Relaxed structures from a DFT study of Si on Ga's site at the perfect basal screw dislocation in GaN (P63mc)

They can include metastable forms and reference structures, such as a clean host or a free molecule. Learned potentials proposed many of the starting structures, and made any amorphous part.

The defect in the perfect supercell (Ga287N288Si), relaxed in r2SCAN:
576
Lattice="16.5425 -15.5511 0 16.5425 15.5511 0 0 0 12.7345" pbc="T T T"
N 18.38 -13.77 0
Ga 14.698 -12.959 0
N 14.706 -11.014 0
N 20.205 -11.04 0
Ga 12.865 -10.371 0
Ga 18.381 -10.369 0
N 12.869 -8.42 0
N 18.38 -8.425 0
N 23.893 -8.421 0
Ga 9.192 -7.781 0
Ga 14.707 -7.783 0
Ga 20.218 -7.779 0
N 9.19 -5.827 0
N 14.706 -5.831 0
N 20.218 -5.829 0
N 25.732 -5.827 0
Ga 7.354 -5.19 0
Ga 12.868 -5.189 0
Ga 18.381 -5.187 0
Ga 23.893 -5.189 0
N 7.35 -3.234 0
N 12.866 -3.236 0
N 18.381 -3.235 0
N 23.895 -3.236 0
N 29.412 -3.235 0
Ga 3.656 -2.605 0
Ga 9.191 -2.598 0
Ga 14.705 -2.596 0
Ga 20.219 -2.595 0
Ga 25.732 -2.597 0
N 3.518 -0.594 0
N 9.18 -0.643 0
N 14.703 -0.643 0
N 20.22 -0.642 0
N 25.737 -0.644 0
N 31.25 -0.645 0
Si 1.838 -0.007 0
Ga 7.348 -0.002 0
Ga 12.865 -0.004 0
Ga 18.381 -0.003 0
Ga 23.896 -0.005 0
Ga 29.403 -0.004 0
N 7.348 1.948 0
N 12.865 1.949 0
N 23.897 1.949 0
N 29.411 1.947 0
N 18.381 1.951 0
Ga 3.683 2.567 0
Ga 9.191 2.588 0
Ga 14.704 2.587 0
Ga 20.219 2.588 0
Ga 25.733 2.587 0
N 9.188 4.54 0
N 14.703 4.542 0
N 20.219 4.543 0
N 25.735 4.541 0
Ga 7.352 5.18 0
Ga 12.866 5.18 0
Ga 18.381 5.179 0
Ga 23.895 5.18 0
N 12.866 7.135 0
N 18.381 7.136 0
N 23.895 7.135 0
Ga 9.189 7.771 0
Ga 14.704 7.773 0
Ga 20.221 7.767 0
N 14.707 9.732 0
N 20.22 9.725 0
Ga 18.381 10.341 0
Ga 12.864 10.361 0
N 18.38 12.298 0
Ga 14.7 12.951 0
N 0.999 -0.594 1.457
N 15.627 -13.607 1.588
Ga 17.458 -12.985 1.598
N 11.95 -11.012 1.592
N 17.469 -11.041 1.581
Ga 15.626 -10.378 1.59
Ga 21.135 -10.378 1.591
N 10.111 -8.419 1.591
N 15.628 -8.427 1.591
N 21.134 -8.427 1.589
Ga 11.949 -7.78 1.592
Ga 17.462 -7.779 1.592
Ga 22.974 -7.782 1.591
N 6.431 -5.822 1.591
N 11.948 -5.828 1.592
N 17.462 -5.829 1.591
N 22.974 -5.829 1.592
Ga 10.111 -5.189 1.592
Ga 15.624 -5.188 1.591
Ga 21.137 -5.188 1.592
Ga 26.65 -5.189 1.592
N 4.586 -3.219 1.583
N 10.108 -3.235 1.591
N 15.624 -3.235 1.591
N 21.138 -3.235 1.592
N 26.653 -3.235 1.591
Ga 6.433 -2.599 1.589
Ga 11.948 -2.597 1.592
Ga 17.462 -2.595 1.592
Ga 22.976 -2.596 1.592
Ga 28.489 -2.598 1.592
N 6.402 -0.642 1.578
N 11.943 -0.643 1.591
N 17.461 -0.642 1.592
N 22.978 -0.643 1.592
N 28.496 -0.644 1.592
Ga 4.576 0.003 1.601
Ga 10.107 -0.005 1.591
Ga 15.623 -0.004 1.592
Ga 21.139 -0.004 1.592
Ga 26.653 -0.005 1.592
Ga 32.168 0.003 1.572
N 4.589 1.944 1.591
N 10.106 1.948 1.591
N 15.623 1.95 1.592
N 21.139 1.95 1.592
N 26.655 1.948 1.592
Ga 6.436 2.589 1.591
Ga 11.947 2.587 1.592
Ga 17.461 2.588 1.592
Ga 22.977 2.588 1.592
Ga 28.489 2.588 1.592
N 6.428 4.538 1.591
N 11.946 4.541 1.592
N 17.461 4.543 1.592
N 22.977 4.542 1.592
Ga 10.108 5.179 1.592
Ga 15.622 5.179 1.592
Ga 21.139 5.179 1.592
Ga 26.652 5.179 1.592
N 10.108 7.132 1.592
N 15.622 7.135 1.591
N 21.138 7.135 1.592
Ga 11.946 7.77 1.592
Ga 17.46 7.768 1.593
Ga 22.977 7.772 1.592
N 11.947 9.725 1.592
N 17.461 9.726 1.593
Ga 15.625 10.365 1.592
Ga 21.137 10.364 1.589
N 15.636 12.332 1.589
Ga 17.471 12.946 1.575
N 18.382 -13.607 3.181
Ga 14.704 -12.962 3.186
N 14.709 -11.014 3.182
N 20.218 -11.014 3.184
Ga 12.868 -10.371 3.183
Ga 18.381 -10.378 3.181
N 12.869 -8.42 3.183
N 18.379 -8.428 3.181
N 23.892 -8.42 3.183
Ga 9.192 -7.781 3.184
Ga 14.706 -7.781 3.183
Ga 20.217 -7.783 3.182
N 9.19 -5.826 3.183
N 14.706 -5.829 3.183
N 20.218 -5.831 3.183
N 25.732 -5.827 3.184
Ga 7.353 -5.189 3.184
Ga 12.868 -5.189 3.183
Ga 18.381 -5.188 3.184
Ga 23.894 -5.189 3.183
N 7.347 -3.233 3.18
N 12.866 -3.236 3.183
N 18.381 -3.235 3.184
N 23.896 -3.236 3.183
N 29.415 -3.233 3.182
Ga 3.678 -2.6 3.187
Ga 9.189 -2.598 3.182
Ga 14.705 -2.596 3.184
Ga 20.219 -2.595 3.184
Ga 25.733 -2.597 3.184
N 3.674 -0.646 3.184
N 9.178 -0.644 3.179
N 14.703 -0.643 3.183
N 20.22 -0.642 3.184
N 25.737 -0.644 3.184
N 31.277 -0.642 3.167
Ga 1.854 0.002 3.176
Ga 7.342 -0.006 3.179
Ga 12.865 -0.004 3.183
Ga 18.381 -0.004 3.184
Ga 23.896 -0.005 3.184
Ga 29.419 -0.006 3.178
N 7.346 1.946 3.181
N 12.864 1.949 3.183
N 23.897 1.949 3.184
N 29.415 1.946 3.182
N 18.381 1.95 3.184
Ga 3.679 2.592 3.189
Ga 9.189 2.586 3.183
Ga 14.704 2.588 3.184
Ga 20.219 2.588 3.184
Ga 25.734 2.587 3.184
N 9.187 4.539 3.183
N 14.703 4.542 3.184
N 20.219 4.542 3.184
N 25.735 4.54 3.184
Ga 7.351 5.18 3.184
Ga 12.865 5.179 3.184
Ga 18.381 5.179 3.184
Ga 23.896 5.179 3.184
N 12.866 7.134 3.184
N 18.381 7.135 3.184
N 23.896 7.134 3.183
Ga 9.189 7.771 3.183
Ga 14.703 7.771 3.183
Ga 20.219 7.773 3.183
N 14.706 9.729 3.181
N 20.217 9.733 3.182
Ga 12.865 10.362 3.183
Ga 18.379 10.365 3.182
N 18.376 12.333 3.173
Ga 14.707 12.952 3.184
N 15.626 -13.603 4.775
Ga 17.46 -12.963 4.778
N 11.951 -11.012 4.775
N 17.463 -11.014 4.774
Ga 15.624 -10.371 4.776
Ga 21.139 -10.37 4.777
N 10.111 -8.419 4.775
N 15.625 -8.421 4.775
N 21.136 -8.42 4.775
Ga 11.949 -7.78 4.775
Ga 17.462 -7.781 4.774
Ga 22.975 -7.779 4.775
N 6.434 -5.826 4.775
N 11.948 -5.827 4.775
N 17.462 -5.829 4.775
N 22.975 -5.827 4.776
Ga 10.111 -5.189 4.775
Ga 15.624 -5.188 4.775
Ga 21.137 -5.188 4.775
Ga 26.651 -5.189 4.775
N 4.593 -3.235 4.774
N 10.107 -3.235 4.774
N 15.623 -3.236 4.775
N 21.138 -3.236 4.775
N 26.655 -3.235 4.775
Ga 6.434 -2.599 4.776
Ga 11.947 -2.597 4.775
Ga 17.461 -2.596 4.775
Ga 22.976 -2.596 4.776
Ga 28.492 -2.598 4.775
N 0.923 -0.642 4.754
N 6.429 -0.645 4.774
N 11.942 -0.643 4.774
N 17.461 -0.642 4.776
N 22.979 -0.643 4.776
N 28.504 -0.644 4.771
Ga 4.597 -0.005 4.78
Ga 10.105 -0.006 4.773
Ga 15.622 -0.004 4.776
Ga 21.139 -0.004 4.776
Ga 26.658 -0.005 4.774
Ga 32.169 -0.001 4.774
N 4.593 1.946 4.775
N 10.105 1.947 4.774
N 15.622 1.95 4.775
N 21.139 1.95 4.776
N 26.657 1.947 4.774
Ga 6.434 2.588 4.776
Ga 11.946 2.587 4.775
Ga 17.461 2.588 4.776
Ga 22.977 2.587 4.776
Ga 28.492 2.587 4.775
N 6.431 4.539 4.775
N 11.945 4.54 4.775
N 17.461 4.543 4.776
N 22.977 4.542 4.776
Ga 10.108 5.179 4.775
Ga 15.623 5.18 4.775
Ga 21.139 5.18 4.775
Ga 26.654 5.179 4.775
N 10.108 7.132 4.775
N 15.623 7.136 4.775
N 21.138 7.136 4.774
Ga 11.946 7.77 4.775
Ga 17.462 7.772 4.775
Ga 22.978 7.77 4.775
N 11.948 9.725 4.775
N 17.463 9.73 4.774
Ga 15.622 10.361 4.776
Ga 21.14 10.36 4.776
N 15.625 12.317 4.775
Ga 17.459 12.952 4.775
N 18.38 -13.607 6.367
Ga 14.704 -12.962 6.367
N 14.707 -11.012 6.367
N 20.218 -11.013 6.367
Ga 12.867 -10.371 6.367
Ga 18.382 -10.37 6.367
N 12.868 -8.42 6.367
N 18.38 -8.421 6.367
N 23.893 -8.42 6.367
Ga 9.193 -7.781 6.367
Ga 14.705 -7.779 6.367
Ga 20.218 -7.779 6.367
N 9.191 -5.827 6.367
N 14.705 -5.828 6.367
N 20.219 -5.828 6.367
N 25.733 -5.827 6.367
Ga 7.354 -5.191 6.367
Ga 12.867 -5.188 6.367
Ga 18.38 -5.188 6.367
Ga 23.895 -5.188 6.367
N 7.35 -3.236 6.367
N 12.865 -3.235 6.367
N 18.381 -3.236 6.367
N 23.897 -3.235 6.367
N 29.411 -3.235 6.367
Ga 3.677 -2.6 6.367
Ga 9.191 -2.598 6.367
Ga 14.704 -2.596 6.367
Ga 20.219 -2.596 6.367
Ga 25.735 -2.597 6.367
N 3.673 -0.645 6.367
N 9.187 -0.645 6.367
N 14.701 -0.643 6.367
N 20.219 -0.643 6.367
N 25.741 -0.643 6.367
N 31.257 -0.644 6.367
Ga 1.839 -0.006 6.367
Ga 7.353 -0.006 6.367
Ga 12.863 -0.005 6.367
Ga 18.381 -0.004 6.367
Ga 23.899 -0.005 6.367
Ga 29.414 -0.004 6.367
N 7.349 1.947 6.367
N 12.864 1.949 6.367
N 23.898 1.949 6.367
N 29.413 1.947 6.367
N 18.381 1.95 6.367
Ga 3.676 2.589 6.367
Ga 9.19 2.587 6.367
Ga 14.703 2.588 6.367
Ga 20.219 2.588 6.367
Ga 25.736 2.586 6.367
N 9.188 4.539 6.367
N 14.703 4.542 6.367
N 20.219 4.543 6.367
N 25.736 4.54 6.367
Ga 7.352 5.18 6.367
Ga 12.865 5.178 6.367
Ga 18.38 5.18 6.367
Ga 23.897 5.178 6.367
N 12.865 7.133 6.367
N 18.38 7.136 6.367
N 23.896 7.133 6.367
Ga 9.189 7.771 6.367
Ga 14.703 7.77 6.367
Ga 20.219 7.77 6.367
N 14.705 9.725 6.367
N 20.218 9.727 6.367
Ga 12.865 10.361 6.367
Ga 18.381 10.362 6.367
N 18.379 12.321 6.367
Ga 14.704 12.952 6.367
N 15.626 -13.603 7.96
Ga 17.46 -12.963 7.956
N 11.951 -11.012 7.96
N 17.463 -11.014 7.961
Ga 15.624 -10.371 7.959
Ga 21.139 -10.37 7.957
N 10.111 -8.419 7.959
N 15.625 -8.421 7.959
N 21.136 -8.42 7.959
Ga 11.949 -7.78 7.959
Ga 17.462 -7.781 7.96
Ga 22.975 -7.779 7.959
N 6.434 -5.826 7.959
N 11.948 -5.827 7.959
N 17.462 -5.829 7.96
N 22.975 -5.827 7.959
Ga 10.111 -5.189 7.959
Ga 15.624 -5.188 7.959
Ga 21.137 -5.188 7.959
Ga 26.651 -5.189 7.959
N 4.593 -3.235 7.96
N 10.107 -3.235 7.96
N 15.623 -3.236 7.959
N 21.138 -3.236 7.959
N 26.655 -3.235 7.96
Ga 6.434 -2.599 7.958
Ga 11.947 -2.597 7.96
Ga 17.461 -2.596 7.959
Ga 22.976 -2.596 7.959
Ga 28.492 -2.598 7.96
N 0.923 -0.642 7.981
N 6.429 -0.645 7.96
N 11.942 -0.643 7.96
N 17.461 -0.643 7.959
N 22.979 -0.643 7.958
N 28.504 -0.644 7.963
Ga 4.597 -0.005 7.954
Ga 10.105 -0.006 7.961
Ga 15.622 -0.004 7.959
Ga 21.139 -0.004 7.958
Ga 26.658 -0.005 7.96
Ga 32.169 -0.001 7.96
N 4.593 1.946 7.959
N 10.105 1.947 7.96
N 15.622 1.95 7.959
N 21.139 1.95 7.959
N 26.657 1.947 7.96
Ga 6.434 2.588 7.958
Ga 11.946 2.587 7.959
Ga 17.461 2.588 7.959
Ga 22.977 2.587 7.959
Ga 28.492 2.587 7.959
N 6.431 4.539 7.959
N 11.945 4.54 7.959
N 17.461 4.543 7.959
N 22.977 4.542 7.959
Ga 10.108 5.179 7.959
Ga 15.623 5.18 7.959
Ga 21.139 5.18 7.959
Ga 26.654 5.179 7.959
N 10.108 7.132 7.959
N 15.623 7.136 7.96
N 21.138 7.136 7.96
Ga 11.946 7.77 7.959
Ga 17.462 7.772 7.959
Ga 22.978 7.77 7.959
N 11.948 9.725 7.96
N 17.463 9.73 7.961
Ga 15.622 10.361 7.958
Ga 21.14 10.36 7.958
N 15.625 12.317 7.959
Ga 17.459 12.952 7.96
Ga 14.704 -12.962 9.548
Ga 3.678 -2.6 9.547
Ga 3.679 2.592 9.545
N 18.382 -13.607 9.553
N 14.709 -11.013 9.553
N 20.218 -11.014 9.55
Ga 12.868 -10.371 9.551
Ga 18.381 -10.378 9.553
N 12.869 -8.42 9.551
N 18.379 -8.428 9.554
N 23.892 -8.42 9.551
Ga 9.192 -7.781 9.551
Ga 14.706 -7.781 9.552
Ga 20.218 -7.783 9.552
N 9.19 -5.826 9.551
N 14.706 -5.829 9.552
N 20.218 -5.831 9.552
N 25.732 -5.827 9.551
Ga 7.353 -5.189 9.551
Ga 12.868 -5.189 9.551
Ga 18.381 -5.188 9.551
Ga 23.894 -5.189 9.551
N 7.347 -3.233 9.554
N 12.866 -3.236 9.551
N 18.381 -3.235 9.551
N 23.896 -3.236 9.551
N 29.415 -3.233 9.553
Ga 9.189 -2.598 9.552
Ga 14.705 -2.596 9.551
Ga 20.219 -2.595 9.55
Ga 25.733 -2.597 9.551
N 3.674 -0.646 9.551
N 9.178 -0.644 9.555
N 14.703 -0.643 9.551
N 20.22 -0.642 9.55
N 25.737 -0.644 9.55
N 31.277 -0.642 9.567
Ga 1.855 0.003 9.558
Ga 7.342 -0.006 9.555
Ga 12.865 -0.005 9.551
Ga 18.381 -0.004 9.55
Ga 23.896 -0.005 9.55
Ga 29.419 -0.005 9.556
N 7.346 1.946 9.553
N 12.864 1.949 9.551
N 23.897 1.949 9.551
N 29.415 1.946 9.553
N 18.381 1.95 9.55
Ga 9.189 2.586 9.551
Ga 14.704 2.588 9.55
Ga 20.219 2.588 9.55
Ga 25.734 2.587 9.55
N 9.187 4.539 9.552
N 14.703 4.542 9.551
N 20.219 4.542 9.551
N 25.735 4.54 9.551
Ga 7.351 5.18 9.551
Ga 12.865 5.179 9.551
Ga 18.381 5.179 9.55
Ga 23.896 5.179 9.551
N 12.866 7.134 9.551
N 18.381 7.135 9.55
N 23.896 7.134 9.551
Ga 9.189 7.771 9.551
Ga 14.703 7.772 9.551
Ga 20.219 7.773 9.551
N 14.706 9.729 9.553
N 20.217 9.733 9.553
Ga 12.865 10.362 9.551
Ga 18.379 10.365 9.553
N 18.376 12.333 9.561
Ga 14.707 12.952 9.55
N 15.627 -13.606 11.146
Ga 17.459 -12.985 11.136
N 11.95 -11.012 11.143
Ga 15.626 -10.378 11.144
Ga 21.135 -10.378 11.144
N 10.111 -8.419 11.143
N 15.628 -8.427 11.143
N 21.134 -8.427 11.145
Ga 11.949 -7.78 11.143
Ga 17.462 -7.779 11.142
Ga 22.974 -7.782 11.143
N 6.431 -5.822 11.143
N 11.948 -5.828 11.143
N 17.462 -5.829 11.143
N 22.974 -5.829 11.143
Ga 10.111 -5.189 11.143
Ga 15.624 -5.188 11.143
Ga 21.137 -5.188 11.142
Ga 26.65 -5.189 11.143
N 10.108 -3.235 11.143
N 15.624 -3.235 11.143
N 21.138 -3.235 11.142
N 26.654 -3.235 11.143
Ga 6.433 -2.599 11.146
Ga 11.948 -2.597 11.143
Ga 17.462 -2.595 11.142
Ga 22.976 -2.596 11.143
Ga 28.489 -2.598 11.142
N 11.943 -0.643 11.143
N 17.461 -0.642 11.143
N 22.978 -0.643 11.142
N 28.496 -0.644 11.142
Ga 4.576 0.003 11.133
Ga 10.107 -0.005 11.143
Ga 15.623 -0.004 11.143
Ga 21.139 -0.004 11.142
Ga 26.653 -0.005 11.142
N 4.589 1.944 11.143
N 10.106 1.948 11.143
N 15.623 1.95 11.142
N 21.139 1.95 11.142
N 26.655 1.948 11.143
Ga 6.436 2.589 11.143
Ga 11.947 2.587 11.143
Ga 17.461 2.588 11.142
Ga 22.977 2.588 11.142
Ga 28.489 2.588 11.142
N 6.428 4.538 11.144
N 11.946 4.541 11.143
N 17.461 4.543 11.143
N 22.977 4.542 11.143
Ga 10.108 5.179 11.142
Ga 15.622 5.179 11.143
Ga 21.139 5.179 11.142
Ga 26.652 5.179 11.142
N 10.108 7.132 11.143
N 15.622 7.135 11.143
N 21.138 7.135 11.142
Ga 11.946 7.77 11.142
Ga 17.46 7.767 11.141
Ga 22.977 7.772 11.142
N 11.947 9.725 11.143
N 17.461 9.725 11.141
Ga 15.625 10.365 11.143
Ga 21.138 10.365 11.145
N 15.636 12.332 11.145
N 17.469 -11.041 11.154
N 4.586 -3.219 11.151
N 6.402 -0.642 11.156
Ga 32.168 0.003 11.163
Ga 17.471 12.947 11.159
N 0.999 -0.593 11.277
